Relaxed crystal structures

BiOBr (P4/nmm), relaxed in vdW-DF3-opt2:
{"group": "P4/nmm", "origin": 2, "cell": {"a": 3.941, "c": 8.127}, "sites": [["Bi", "2c", 0.25, 0.25, 0.1548], ["O", "2a", 0.75, 0.25, 0], ["Br", "2c", 0.25, 0.25, 0.6546]]}

SrBiO2Br (Cmcm), relaxed in vdW-DF3-opt2:
{"group": "Cmcm", "cell": {"a": 5.781, "b": 12.707, "c": 5.687}, "sites": [["Sr", "4c", 0, 0.3959, 0.25], ["Bi", "4c", 0, 0.0807, 0.25], ["Br", "4c", 0, 0.7452, 0.25], ["O", "8e", 0.235, 0, 0]]}

BaBiO2Br (Cmcm), relaxed in vdW-DF3-opt2:
{"group": "Cmcm", "cell": {"a": 5.967, "b": 13.21, "c": 5.794}, "sites": [["Ba", "4c", 0, 0.3876, 0.25], ["Bi", "4c", 0, 0.0754, 0.25], ["Br", "4c", 0, 0.7467, 0.25], ["O", "8e", 0.2273, 0, 0]]}

CaBiO2Br (P21/m), relaxed in vdW-DF3-opt2:
{"group": "P2_1/m", "cell": {"a": 7.827, "b": 4.072, "c": 6.845, "beta": 106.93}, "sites": [["Ca", "2e", 0.9137, 0.25, 0.1604], ["Bi", "2e", 0.5837, 0.75, 0.8262], ["O", "2e", 0.8599, 0.75, -0.0109], ["O", "2e", 0.6047, 0.25, 0.9782], ["Br", "2e", 0.7812, 0.75, 0.4487]]}

BiMgO2Br (P21/m), relaxed in vdW-DF3-opt2:
{"group": "P2_1/m", "cell": {"a": 7.403, "b": 4.079, "c": 6.453, "beta": 91.54}, "sites": [["Mg", "2e", 0.8708, 0.25, 0.0783], ["Bi", "2e", 0.6138, 0.75, 0.8035], ["O", "2e", 0.8656, 0.75, -0.0159], ["O", "2e", 0.6113, 0.25, 0.9597], ["Br", "2e", 0.2162, 0.75, 0.5321]]}

SrBiO2Br (P21/m), relaxed in vdW-DF3-opt2:
{"group": "P2_1/m", "cell": {"a": 7.919, "b": 4.271, "c": 7.002, "beta": 105.14}, "sites": [["Sr", "2e", 0.9211, 0.25, 0.1757], ["Bi", "2e", 0.5889, 0.75, 0.8378], ["O", "2e", 0.8498, 0.75, 0.0086], ["O", "2e", 0.5902, 0.25, 0.9656], ["Br", "2e", 0.2039, 0.75, 0.4378]]}

BaBiO2Br (C2/m), relaxed in vdW-DF3-opt2:
{"group": "C2/m", "cell": {"a": 13.956, "b": 4.231, "c": 8.077, "beta": 104.77}, "sites": [["Ba", "4i", 0.15, 0, 0.0831], ["Bi", "4i", 0.1654, 0, 0.5831], ["O", "4i", 0.2437, 0, 0.8425], ["O", "4i", 0.2684, 0, 0.4137], ["Br", "4i", 0.4926, 0, 0.2344]]}

BaBiO2Br (C2/m), relaxed in vdW-DF3-opt2:
{"group": "C2/m", "cell": {"a": 13.966, "b": 4.222, "c": 8.112, "beta": 108.14}, "sites": [["Ba", "4i", 0.1429, 0, 0.8199], ["Bi", "4i", 0.168, 0, 0.3316], ["O", "4i", 0.2474, 0, 0.1502], ["O", "4i", 0.2643, 0, 0.6063], ["Br", "2b", 0, 0.5, 0], ["Br", "2d", 0, 0.5, 0.5]]}

RaBiO2Br (C2/m), relaxed in vdW-DF3-opt2:
{"group": "C2/m", "cell": {"a": 14.312, "b": 4.296, "c": 8.121, "beta": 104.06}, "sites": [["Ra", "4i", 0.1471, 0, 0.085], ["Bi", "4i", 0.1676, 0, 0.5824], ["O", "4i", 0.2431, 0, 0.8379], ["O", "4i", 0.2712, 0, 0.4193], ["Br", "4i", 0.4896, 0, 0.2385]]}

BiCdO2Br (P21/m), relaxed in vdW-DF3-opt2:
{"group": "P2_1/m", "cell": {"a": 7.635, "b": 4.2, "c": 6.397, "beta": 100.44}, "sites": [["Cd", "2e", 0.9016, 0.25, 0.1491], ["Bi", "2e", 0.5968, 0.75, 0.8167], ["O", "2e", 0.8568, 0.75, 0.0121], ["O", "2e", 0.5948, 0.25, 0.9574], ["Br", "2e", 0.197, 0.75, 0.4683]]}
